Relaxed structures from a DFT study of an O vacancy holding one H in amorphous Ga-Zn oxide (Ga:Zn = 1:1)

They can include metastable forms and reference structures, such as a clean host or a free molecule. Learned potentials proposed many of the starting structures, and made any amorphous part.

A periodic cell (Ga36HO89Zn36, charge -1), relaxed in HSE06:
162
Lattice="12.6973 0 0 0 12.6973 0 0 0 12.6973" pbc="T T T"
Zn 7.159 7.208 0.095
O 5.442 1.029 0.162
O 0.523 7.135 0.217
O 8.169 1.036 0.387
Zn 6.758 2.459 0.526
Zn 3.66 1.112 0.844
O 2.805 12.05 0.918
Ga 0.593 5.421 0.974
H 10.407 11.348 1.02
O 7.111 11.374 1.068
Zn 12.017 8.684 1.166
O 7.849 8.496 1.38
Zn 10.135 4.67 1.495
Zn 0.934 11.877 1.459
Ga 11.075 1.321 1.646
O 5.903 6.153 1.58
O 3.082 8.063 1.815
Ga 8.199 0.028 1.946
O 0.554 9.997 1.908
O 0.11 0.872 1.998
O 11.846 5.458 2.132
Ga 6.899 9.856 2.144
O 1.911 4.886 2.239
O 7.042 3.257 2.279
O 10.548 2.944 2.389
O 8.713 5.758 2.356
O 10.678 8.03 2.441
O 9.959 0.098 2.543
Ga 6.99 5.059 2.635
Zn 4.752 7.397 2.641
Ga 8.901 7.606 2.596
O 3.535 1.841 2.672
Ga 1.817 8.996 2.717
Zn 2.371 3.231 3.018
O 5.513 9.136 3.094
Ga 11.745 6.832 3.339
O 0.809 7.506 3.323
O 7.951 10.721 3.388
Ga 7.39 2.046 3.649
Ga 2.028 6.138 3.586
Zn 0.503 1.193 3.841
O 4.887 11.976 3.774
Ga 3.638 0.566 4.004
Zn 6.762 12.261 4.008
O 1.903 12.571 4.005
O 3.716 6.458 4.148
Ga 10.492 2.823 4.213
O 2.451 9.785 4.25
O 8.212 8.006 4.304
Zn 4.407 10.168 4.306
Zn 10.576 12.21 4.34
O 6.424 5.255 4.352
O 11.484 1.32 4.664
O 8.743 2.779 4.714
O 1.54 2.647 4.766
Ga 1.369 11.093 4.902
O 12.253 11.091 4.939
O 6.151 2.177 5.043
Ga 8.081 9.849 5.04
O 1.192 5.517 5.096
O 11.264 6.821 5.063
O 11.471 3.925 5.339
Zn 7.204 6.655 5.393
O 9.881 9.794 5.426
Zn 5.77 3.978 5.602
Ga 0.577 3.928 5.688
O 7.096 11.379 5.732
O 3.765 0.952 5.829
Zn 9.739 7.795 5.821
O 9.615 0.068 5.96
Ga 3.859 6.409 5.991
Zn 0.439 7.057 6.102
Zn 10.631 5.323 6.326
O 5.492 7.195 6.331
O 4.476 9.934 6.325
Ga 11.462 10.036 6.266
Zn 5.532 0.907 6.429
O 8.837 6.047 6.408
Zn 2.087 1.495 6.543
Zn 10.963 1.295 6.623
Zn 8.082 2.598 6.594
O 7.517 8.942 6.746
O 1.837 11.495 6.729
O 4.228 4.721 6.833
O 2.413 7.21 6.773
O 12.511 8.691 6.923
Ga 8.23 12.182 6.934
Ga 5.717 8.836 7.102
O 0.15 1.127 7.335
O 9.851 2.681 7.442
O 6.84 3.996 7.364
O 7.133 0.928 7.494
O 1.072 3.761 7.469
Ga 3.35 10.715 7.521
O 11.453 11.28 7.632
O 11.941 6.108 7.662
O 9.978 8.305 7.788
Ga 0.393 12.057 7.752
Zn 8.164 5.492 8.084
Zn 2.925 3.65 8.315
Ga 5.478 4.903 8.295
Ga 8.529 9.254 8.294
O 8.601 11.108 8.347
O 2.611 1.679 8.494
Ga 2.494 7.742 8.498
Ga 11.595 7.793 8.48
O 4.399 11.829 8.561
O 2.597 9.543 8.701
Zn 0.408 2.374 8.886
Zn 0.386 5.221 8.88
O 6.566 6.245 8.905
O 5.759 9.091 8.959
Ga 9.76 3.007 9.219
O 3.961 6.872 9.213
Ga 3.697 0.572 9.484
Zn 7.042 1.041 9.486
Zn 11.277 10.822 9.495
O 4.407 4.129 9.584
O 9.071 4.679 9.554
O 1.24 6.956 9.639
O 0.523 11.734 9.553
O 12.223 9.111 9.701
O 11.504 3.224 9.85
Ga 5.603 7.468 9.887
Zn 5.473 10.767 9.906
O 5.203 1.521 9.957
O 1.716 4.245 9.958
O 8.756 1.726 10.053
O 8.461 9.147 10.138
Zn 1.297 9.891 10.11
O 10.986 6.829 10.272
Zn 8.506 11.072 10.343
Zn 2.886 5.799 10.441
O 6.926 12.066 10.628
O 0.688 1.822 10.851
O 10.251 11.711 10.897
O 2.78 12.424 10.878
Ga 4.837 2.961 11.038
Ga 9.767 5.572 10.991
Ga 0.956 0.05 11.051
Zn 12.55 7.634 11.139
Zn 9.722 8.287 11.29
Ga 1.762 3.226 11.488
Zn 9.424 0.898 11.63
Ga 11.625 3.103 11.727
O 5.64 7.244 11.658
O 2.305 9.482 11.716
O 4.978 10.828 11.81
O 8.818 6.737 11.996
O 3.313 2.585 12.067
O 5.941 3.879 12.128
O 11.183 9.173 12.201
Ga 3.205 11.018 12.175
O 10.38 4.378 12.254
O 3.084 5.9 12.303
O 0.16 11.71 12.282
Ga 11.139 11.027 12.409
Ga 6.185 12.162 12.364
O 11.019 1.56 12.509
O 0.438 3.932 12.556
Zn 4.962 5.544 12.61
Zn 2.547 7.754 12.68

A periodic cell (Ga36HO89Zn36, charge +1), relaxed in r2SCAN:
162
Lattice="12.6973 0 0 0 12.6973 0 0 0 12.6973" pbc="T T T"
Ga 11.206 11.066 0.024
Zn 7.093 7.338 0.067
O 0.542 7.228 0.198
O 5.647 1.03 0.277
Zn 3.732 1.077 0.726
Zn 6.286 2.737 0.715
Ga 0.703 5.504 0.9
O 7.188 11.297 0.944
O 2.979 11.996 0.876
O 9.683 0.369 0.99
Zn 12.101 8.678 1.201
O 7.898 8.523 1.405
Ga 11.175 1.529 1.519
Zn 10.135 4.749 1.519
O 5.883 6.28 1.525
H 10.806 10.942 1.526
Zn 1.225 11.725 1.602
O 3.183 8.226 1.784
O 0.334 1.477 1.931
O 11.913 5.419 2.037
Ga 8.448 12.232 2.008
O 1.923 4.705 2.103
Ga 6.886 9.837 2.136
O 0.63 9.926 2.071
Zn 1.75 2.792 2.195
O 7.048 3.47 2.24
O 10.373 2.986 2.355
O 8.755 5.859 2.372
O 3.368 1.802 2.512
O 10.813 8.03 2.52
Ga 7.004 5.282 2.61
Ga 9.021 7.685 2.592
Zn 4.721 7.421 2.665
Ga 1.858 8.841 2.862
O 7.589 0.731 3.083
O 5.636 9.095 3.229
O 8.112 10.763 3.243
Ga 11.82 6.704 3.329
O 0.927 7.272 3.338
O 4.783 11.87 3.498
Ga 2.044 5.768 3.594
Ga 7.375 2.424 3.707
O 1.795 12.31 3.707
Ga 3.529 0.492 3.791
O 11.099 0.817 3.754
Zn 0.358 0.975 3.841
Ga 10.396 2.544 4.13
O 3.696 6.365 4.077
Zn 6.52 12.194 4.102
O 6.476 5.367 4.346
Zn 4.392 10.134 4.307
O 8.442 8.076 4.369
O 2.474 9.644 4.421
O 8.752 2.943 4.804
Zn 10.685 12.024 4.931
O 1.391 2.077 5.037
O 6.089 2.323 5.012
O 1.105 5.152 5.029
O 11.264 6.474 5.032
Ga 8.255 9.903 5.01
Ga 1.457 11.031 5.011
O 10.034 10.22 5.341
Zn 7.242 6.734 5.444
O 11.446 3.312 5.498
O 12.431 11.178 5.543
O 3.868 0.69 5.628
Zn 5.697 4.116 5.579
Ga 0.609 3.564 5.729
O 7.303 11.447 5.665
Zn 9.834 7.518 5.799
Ga 3.862 6.462 5.913
Zn 0.37 6.72 6.105
O 9.715 0.465 6.197
O 5.478 7.292 6.26
O 4.579 10.072 6.307
Zn 5.531 1.013 6.38
Zn 10.511 4.899 6.454
O 8.819 5.978 6.465
Ga 11.409 9.787 6.543
Zn 2.245 1.156 6.551
O 2.326 7.094 6.648
Zn 8.011 2.749 6.655
O 7.596 8.977 6.691
O 4.189 4.786 6.778
O 1.927 11.704 6.804
Zn 10.93 1.76 6.898
O 12.62 8.462 6.937
Ga 8.274 12.358 6.95
Ga 5.78 8.912 7.067
O 6.769 4.099 7.355
O 7.108 1.062 7.496
O 12.617 1.06 7.467
O 1.01 3.701 7.523
Ga 3.42 10.79 7.529
O 9.735 3.151 7.565
O 11.784 5.934 7.647
O 10.137 8.472 7.555
Ga 0.197 11.964 7.683
O 11.308 11.074 7.874
Zn 2.876 3.7 8.237
Zn 8.1 5.521 8.153
Ga 8.636 9.364 8.201
Ga 5.403 5.02 8.255
Ga 2.365 7.722 8.346
O 8.466 11.215 8.337
O 2.708 1.669 8.394
Ga 11.663 7.659 8.499
O 2.576 9.53 8.552
O 4.479 11.882 8.577
Zn 0.557 2.242 8.858
Zn 0.176 5.017 8.932
O 6.491 6.353 8.877
O 5.793 9.149 8.921
O 3.853 6.925 9.174
Ga 9.718 3.182 9.397
Ga 3.735 0.603 9.501
Zn 7.102 1.111 9.529
O 4.368 4.157 9.494
O 1.092 6.912 9.475
O 0.498 11.715 9.587
O 8.845 4.754 9.743
O 12.275 9.056 9.704
O 11.534 3.487 9.818
Zn 11.342 10.75 9.77
Zn 5.626 10.841 9.824
O 1.744 4.268 9.938
Ga 5.486 7.553 9.855
O 5.253 1.54 10.029
O 8.681 9.237 10.03
Zn 1.342 9.897 9.995
O 8.866 1.731 10.165
O 10.943 6.886 10.24
Zn 8.614 11.149 10.33
Zn 2.714 5.913 10.416
O 0.775 1.798 10.731
O 7.036 12.145 10.663
Ga 4.815 3.08 10.934
O 2.788 12.443 10.872
Ga 9.669 5.737 11.036
Ga 0.938 0.03 11.095
Zn 12.557 7.676 11.132
O 10.312 11.688 11.153
Zn 9.793 8.423 11.342
Ga 1.797 3.195 11.417
O 5.558 7.377 11.642
O 2.289 9.519 11.642
Zn 9.741 0.87 11.657
Ga 11.652 3.419 11.68
O 5.032 10.828 11.711
O 3.357 2.557 12.03
O 8.788 6.944 12.033
O 5.806 4.036 12.112
Ga 3.256 11.003 12.077
O 11.27 9.245 12.243
O 10.363 4.577 12.279
O 2.974 6.005 12.288
Ga 6.185 12.123 12.335
O 11.234 1.821 12.376
O 0.529 4.02 12.48
O 0.176 11.91 12.543
Zn 4.851 5.709 12.579
Zn 2.557 7.879 12.687

A periodic cell (Ga36HO89Zn36, charge +1), relaxed in HSE06:
162
Lattice="12.6973 0 0 0 12.6973 0 0 0 12.6973" pbc="T T T"
Zn 2.549 7.881 0.005
Ga 11.206 11.068 0.015
Zn 7.096 7.338 0.067
O 0.535 7.223 0.206
O 5.657 1.026 0.275
Zn 3.745 1.074 0.734
Zn 6.299 2.741 0.698
Ga 0.688 5.506 0.911
O 7.194 11.299 0.944
O 2.98 11.994 0.87
O 9.708 0.362 0.997
Zn 12.082 8.682 1.208
O 7.899 8.522 1.411
Ga 11.177 1.546 1.524
Zn 10.128 4.747 1.53
O 5.881 6.277 1.522
H 10.803 10.93 1.52
Zn 1.237 11.688 1.59
O 3.167 8.223 1.8
O 0.323 1.521 1.945
O 11.905 5.423 2.047
Ga 8.461 12.23 1.997
O 1.911 4.721 2.111
Ga 6.895 9.839 2.133
O 0.627 9.913 2.081
Zn 1.764 2.805 2.211
O 7.047 3.47 2.236
O 10.362 2.984 2.368
O 8.743 5.866 2.367
O 3.37 1.799 2.518
O 10.805 8.02 2.527
Ga 6.998 5.28 2.602
Ga 9.015 7.685 2.599
Zn 4.717 7.423 2.66
Ga 1.849 8.832 2.88
O 7.598 0.734 3.06
O 5.63 9.108 3.206
O 8.119 10.767 3.235
Ga 11.816 6.704 3.338
O 0.918 7.271 3.359
O 4.783 11.881 3.519
Ga 2.039 5.771 3.605
Ga 7.378 2.419 3.695
O 1.799 12.314 3.715
Ga 3.529 0.497 3.801
O 11.103 0.82 3.769
Zn 0.362 0.976 3.835
Ga 10.395 2.535 4.138
O 3.69 6.362 4.081
Zn 6.537 12.192 4.073
O 6.477 5.371 4.335
Zn 4.395 10.137 4.307
O 8.437 8.084 4.371
O 2.472 9.654 4.42
O 8.748 2.921 4.801
Zn 10.696 12.021 4.946
O 1.38 2.082 5.045
O 6.085 2.321 4.987
O 1.095 5.144 5.029
O 11.257 6.477 5.035
Ga 8.265 9.91 5.011
Ga 1.46 11.036 5.011
O 10.042 10.21 5.347
Zn 7.242 6.731 5.438
O 11.44 3.311 5.502
O 12.437 11.164 5.535
O 3.866 0.709 5.63
Zn 5.698 4.113 5.559
O 7.318 11.455 5.648
Ga 0.6 3.563 5.735
Zn 9.828 7.521 5.808
Ga 3.871 6.466 5.912
Zn 0.368 6.718 6.107
O 9.72 0.463 6.204
O 5.481 7.305 6.251
O 4.584 10.072 6.315
Zn 5.534 1.038 6.371
Zn 10.512 4.908 6.453
O 8.814 5.982 6.472
Ga 11.424 9.787 6.543
Zn 2.243 1.155 6.55
O 2.334 7.088 6.646
Zn 8.025 2.745 6.657
O 7.601 8.996 6.697
O 4.199 4.79 6.763
O 1.926 11.697 6.806
Zn 10.931 1.758 6.905
O 12.623 8.459 6.941
Ga 8.273 12.363 6.941
Ga 5.788 8.914 7.069
O 6.769 4.087 7.34
O 7.11 1.059 7.494
O 12.616 1.053 7.482
O 1.006 3.695 7.526
Ga 3.417 10.778 7.529
O 9.738 3.147 7.579
O 11.783 5.939 7.648
O 10.15 8.479 7.555
Ga 0.211 11.965 7.696
O 11.332 11.069 7.87
Zn 2.871 3.695 8.244
Ga 5.403 4.995 8.239
Zn 8.087 5.514 8.157
Ga 8.659 9.382 8.189
Ga 2.359 7.712 8.34
O 8.486 11.227 8.323
O 2.706 1.66 8.399
Ga 11.677 7.661 8.5
O 2.566 9.518 8.539
O 4.459 11.864 8.592
Zn 0.578 2.231 8.862
Zn 0.164 5.006 8.934
O 6.468 6.338 8.86
O 5.782 9.135 8.92
O 3.835 6.924 9.182
Ga 9.716 3.186 9.406
Ga 3.732 0.595 9.503
Zn 7.1 1.11 9.533
O 4.375 4.134 9.475
O 1.081 6.909 9.464
O 0.509 11.713 9.594
O 8.85 4.759 9.744
O 12.281 9.052 9.711
O 11.526 3.495 9.834
Ga 5.474 7.535 9.843
Zn 11.357 10.749 9.765
Zn 5.616 10.825 9.831
O 1.745 4.259 9.939
O 5.244 1.533 10.03
O 8.701 9.258 10.012
Zn 1.351 9.89 9.994
O 8.861 1.743 10.178
O 10.941 6.885 10.24
Zn 8.618 11.163 10.315
Zn 2.684 5.921 10.418
O 0.773 1.792 10.739
O 7.032 12.137 10.662
Ga 4.8 3.073 10.927
O 2.787 12.442 10.876
Ga 9.667 5.741 11.036
Ga 0.943 0.027 11.1
Zn 12.539 7.675 11.143
O 10.318 11.693 11.146
Zn 9.79 8.424 11.327
Ga 1.787 3.193 11.419
O 5.574 7.368 11.624
O 2.294 9.525 11.646
Zn 9.763 0.875 11.655
Ga 11.646 3.438 11.688
O 5.033 10.831 11.719
O 3.347 2.556 12.025
O 8.781 6.951 12.013
O 5.796 4.026 12.096
Ga 3.261 11.004 12.075
O 11.265 9.248 12.243
O 10.358 4.59 12.284
O 2.982 6.018 12.279
Ga 6.19 12.12 12.334
O 11.229 1.847 12.388
O 0.526 4.04 12.468
O 0.173 11.915 12.544
Zn 4.858 5.713 12.565

A periodic cell (Ga36HO89Zn36, charge +1), relaxed in r2SCAN:
162
Lattice="12.6973 0 0 0 12.6973 0 0 0 12.6973" pbc="T T T"
Zn 6.953 7.154 0.12
O 0.392 7.299 0.232
O 10.534 9.67 0.318
Zn 6.736 2.526 0.441
Zn 3.676 1.121 0.725
Ga 0.575 5.527 0.882
O 2.95 12.018 0.911
O 7.314 11.383 0.987
O 7.86 8.459 1.349
Zn 11.911 8.745 1.338
Ga 8.765 0.083 1.465
Ga 11.177 1.299 1.513
Zn 10.035 4.643 1.528
O 5.79 6.186 1.552
Zn 1.188 11.762 1.602
O 3.079 8.068 1.773
O 0.369 1.369 1.869
O 11.785 5.417 2.016
O 0.587 9.93 2.031
Ga 6.86 9.872 1.963
O 1.801 4.698 2.079
Zn 1.742 2.77 2.158
O 7.046 3.344 2.16
O 10.405 2.853 2.292
O 8.636 5.778 2.369
O 3.368 1.805 2.527
Ga 6.896 5.12 2.59
Zn 4.668 7.403 2.667
Ga 8.877 7.594 2.651
O 10.67 7.995 2.654
Ga 1.792 8.795 2.817
O 7.861 0.678 3.015
H 8.992 10.571 2.976
O 5.616 9.101 3.068
O 8.108 10.432 3.348
Ga 11.723 6.647 3.354
O 0.828 7.252 3.376
O 4.952 11.857 3.488
Ga 7.444 2.348 3.637
Ga 2.001 5.764 3.562
Ga 3.626 0.431 3.716
O 1.877 12.283 3.659
O 11.224 0.755 3.84
Zn 0.448 0.949 3.816
Zn 6.776 12.128 3.927
Ga 10.436 2.447 4.077
O 3.643 6.341 4.105
O 6.368 5.181 4.336
O 2.548 9.594 4.319
Zn 4.463 10.12 4.267
O 8.327 7.924 4.46
O 8.805 2.917 4.747
Ga 1.5 10.964 4.889
Zn 10.748 11.919 4.931
O 1.473 2.068 4.996
O 6.221 2.2 5.017
O 1.117 5.079 5.013
O 11.166 6.335 5.045
O 12.428 10.841 5.147
Ga 8.191 9.712 5.193
O 11.472 3.229 5.442
Zn 7.145 6.551 5.408
O 9.984 10.093 5.388
O 3.934 0.605 5.562
Zn 5.631 3.939 5.605
O 7.302 11.349 5.647
Ga 0.604 3.489 5.706
Ga 3.821 6.385 5.95
Zn 9.775 7.402 5.878
Zn 0.356 6.551 6.074
O 9.751 0.347 6.167
O 5.446 7.23 6.241
Zn 5.626 0.771 6.268
Zn 10.406 4.766 6.334
Ga 11.531 9.631 6.322
O 4.569 9.978 6.306
Zn 2.355 1.153 6.46
O 8.711 5.874 6.451
Zn 7.98 2.63 6.572
O 2.292 6.995 6.724
O 1.944 11.681 6.661
Zn 10.904 1.706 6.843
O 4.149 4.68 6.814
O 12.556 8.25 6.871
O 7.575 8.912 6.874
Ga 8.34 12.213 6.938
Ga 5.737 8.811 7.134
O 7.148 0.901 7.418
O 12.587 0.969 7.374
O 9.712 3.134 7.449
O 6.725 3.943 7.412
O 0.971 3.578 7.513
Ga 3.409 10.753 7.492
O 11.74 5.704 7.586
O 10.128 8.293 7.668
O 11.639 10.859 7.684
Ga 0.387 11.944 7.702
Zn 7.96 5.538 8.139
Zn 2.798 3.69 8.249
O 2.669 1.609 8.347
Ga 5.362 4.804 8.316
Ga 2.18 7.822 8.336
O 8.812 11.103 8.305
Ga 11.637 7.376 8.435
Ga 8.696 9.232 8.357
O 2.354 9.644 8.498
O 4.454 11.82 8.566
Zn 0.619 2.04 8.782
Zn 12.637 4.713 8.917
O 6.292 6.281 8.863
O 5.673 9.095 8.98
Ga 9.633 3.254 9.275
O 3.609 7.08 9.286
Zn 7.024 1.139 9.411
O 0.674 7.442 9.357
Ga 3.743 0.571 9.455
Zn 11.187 10.919 9.465
O 4.223 4.181 9.627
O 0.55 11.827 9.559
O 8.838 4.851 9.677
O 5.193 1.636 9.847
O 8.789 1.768 9.874
O 11.403 3.424 9.86
O 1.59 4.423 9.908
Ga 5.336 7.499 9.892
Zn 5.562 10.79 9.918
Zn 1.321 9.966 10.14
O 10.967 6.861 10.203
O 8.644 9.263 10.197
Zn 8.562 11.198 10.302
Zn 2.909 5.748 10.427
O 6.959 12.146 10.481
O 0.746 1.838 10.688
O 12.137 9.647 10.732
O 10.302 11.835 10.946
O 2.857 12.466 10.898
Ga 9.647 5.818 11.007
Ga 1.025 0.091 11.092
Ga 4.768 2.945 11.072
Zn 12.454 7.681 11.147
Ga 1.664 3.308 11.382
Zn 9.536 0.985 11.456
Ga 11.473 3.357 11.731
O 5.427 7.242 11.668
O 2.449 9.543 11.661
O 5.175 10.898 11.84
Zn 9.333 8.675 11.922
O 8.66 6.925 12.015
O 3.192 2.652 12.05
O 5.828 3.969 12.121
Ga 11.493 10.862 12.06
Ga 3.394 11.038 12.151
O 10.21 4.572 12.264
O 2.86 5.937 12.31
Ga 6.4 12.335 12.314
O 11.055 1.722 12.378
O 0.359 4.038 12.459
O 0.193 11.951 12.504
Zn 4.745 5.537 12.638
Zn 2.534 7.856 12.632
O 8.011 1.004 12.692
O 5.407 1.144 12.661

A periodic cell (Ga36HO89Zn36, charge +1), relaxed in HSE06:
162
Lattice="12.6973 0 0 0 12.6973 0 0 0 12.6973" pbc="T T T"
Zn 6.97 7.162 0.114
O 0.389 7.283 0.232
O 10.545 9.658 0.305
Zn 6.728 2.52 0.442
Zn 3.687 1.12 0.733
Ga 0.558 5.523 0.891
O 2.955 12.015 0.904
O 7.31 11.38 0.999
Zn 11.903 8.731 1.343
O 7.851 8.448 1.366
Ga 8.764 0.086 1.469
Ga 11.172 1.321 1.516
Zn 10.032 4.643 1.535
O 5.795 6.187 1.547
Zn 1.213 11.708 1.597
O 3.068 8.063 1.791
O 0.347 1.423 1.882
O 11.783 5.413 2.029
O 0.582 9.907 2.048
Ga 6.865 9.864 1.965
O 1.794 4.715 2.081
Zn 1.744 2.787 2.17
O 7.034 3.347 2.164
O 10.383 2.855 2.307
O 8.628 5.78 2.366
O 3.358 1.803 2.529
Ga 6.892 5.121 2.586
Zn 4.668 7.402 2.662
Ga 8.874 7.589 2.654
O 10.667 7.976 2.658
Ga 1.786 8.781 2.838
O 7.85 0.684 3.008
H 8.996 10.558 2.965
O 5.605 9.113 3.056
O 8.118 10.425 3.342
Ga 11.72 6.64 3.365
O 0.821 7.245 3.393
O 4.936 11.871 3.507
Ga 7.432 2.347 3.634
Ga 1.996 5.762 3.571
Ga 3.612 0.44 3.725
O 1.867 12.279 3.66
O 11.213 0.753 3.845
Zn 0.438 0.946 3.801
Zn 6.77 12.121 3.903
Ga 10.421 2.434 4.085
O 3.634 6.338 4.111
O 6.367 5.199 4.327
O 2.538 9.602 4.323
Zn 4.457 10.126 4.265
O 8.328 7.927 4.459
O 8.791 2.897 4.751
Ga 1.494 10.968 4.895
Zn 10.747 11.914 4.936
O 1.449 2.066 4.995
O 6.195 2.21 4.993
O 1.109 5.071 5.014
O 11.166 6.336 5.052
Ga 8.201 9.716 5.188
O 12.431 10.847 5.176
O 11.46 3.224 5.443
Zn 7.146 6.558 5.411
O 9.993 10.078 5.388
O 3.917 0.626 5.563
Zn 5.627 3.952 5.585
O 7.311 11.351 5.624
Ga 0.59 3.486 5.705
Zn 9.769 7.398 5.877
Ga 3.819 6.393 5.951
Zn 0.354 6.552 6.079
O 9.751 0.345 6.169
O 5.44 7.236 6.246
Zn 5.613 0.806 6.258
Zn 10.406 4.767 6.342
Ga 11.53 9.633 6.341
O 4.568 9.98 6.314
Zn 2.334 1.149 6.458
O 8.708 5.876 6.461
Zn 7.984 2.639 6.58
O 2.293 6.997 6.726
O 1.943 11.671 6.667
Zn 10.905 1.7 6.844
O 4.146 4.687 6.805
O 12.553 8.252 6.88
O 7.575 8.92 6.864
Ga 8.325 12.226 6.916
Ga 5.74 8.815 7.132
O 7.14 0.909 7.408
O 12.587 0.957 7.385
O 6.715 3.947 7.397
O 9.716 3.13 7.463
O 0.967 3.563 7.509
Ga 3.408 10.747 7.498
O 11.743 5.705 7.592
O 10.136 8.303 7.659
O 11.634 10.859 7.701
Ga 0.385 11.934 7.701
Zn 7.954 5.528 8.149
Zn 2.798 3.684 8.242
O 2.675 1.604 8.348
Ga 5.356 4.808 8.298
Ga 2.177 7.819 8.336
Ga 8.708 9.252 8.329
O 8.783 11.115 8.277
Ga 11.638 7.375 8.433
O 2.354 9.636 8.498
O 4.44 11.811 8.579
Zn 0.64 2.022 8.783
Zn 12.637 4.695 8.911
O 6.284 6.274 8.854
O 5.675 9.088 8.975
Ga 9.635 3.253 9.284
O 3.607 7.082 9.283
Zn 7.022 1.13 9.411
O 0.675 7.434 9.355
Ga 3.74 0.565 9.461
Zn 11.243 10.913 9.495
O 4.23 4.175 9.608
O 0.56 11.826 9.559
O 8.85 4.852 9.681
O 5.187 1.628 9.855
O 8.784 1.777 9.884
O 11.398 3.432 9.871
O 1.598 4.405 9.9
Ga 5.336 7.494 9.88
Zn 5.572 10.786 9.917
O 10.959 6.883 10.202
O 8.669 9.285 10.163
Zn 1.351 9.97 10.153
Zn 8.586 11.22 10.265
Zn 2.908 5.741 10.415
O 6.97 12.14 10.486
O 0.746 1.83 10.692
O 12.167 9.655 10.76
O 2.852 12.459 10.897
Ga 9.653 5.822 11.006
O 10.317 11.837 10.95
Ga 1.027 0.087 11.099
Ga 4.76 2.952 11.056
Zn 12.463 7.679 11.142
Ga 1.662 3.301 11.377
Zn 9.539 0.992 11.463
O 5.455 7.239 11.65
Ga 11.475 3.372 11.735
O 2.467 9.544 11.676
O 5.183 10.901 11.837
Zn 9.368 8.675 11.86
O 3.192 2.647 12.033
O 8.673 6.939 12.001
O 5.827 3.956 12.106
Ga 11.496 10.871 12.077
Ga 3.41 11.04 12.15
O 10.223 4.591 12.268
O 2.888 5.945 12.29
Ga 6.411 12.328 12.317
O 11.048 1.747 12.386
O 0.365 4.052 12.445
O 0.196 11.956 12.514
Zn 4.768 5.542 12.626
Zn 2.543 7.848 12.649
O 8.012 0.994 12.693
O 5.415 1.125 12.676
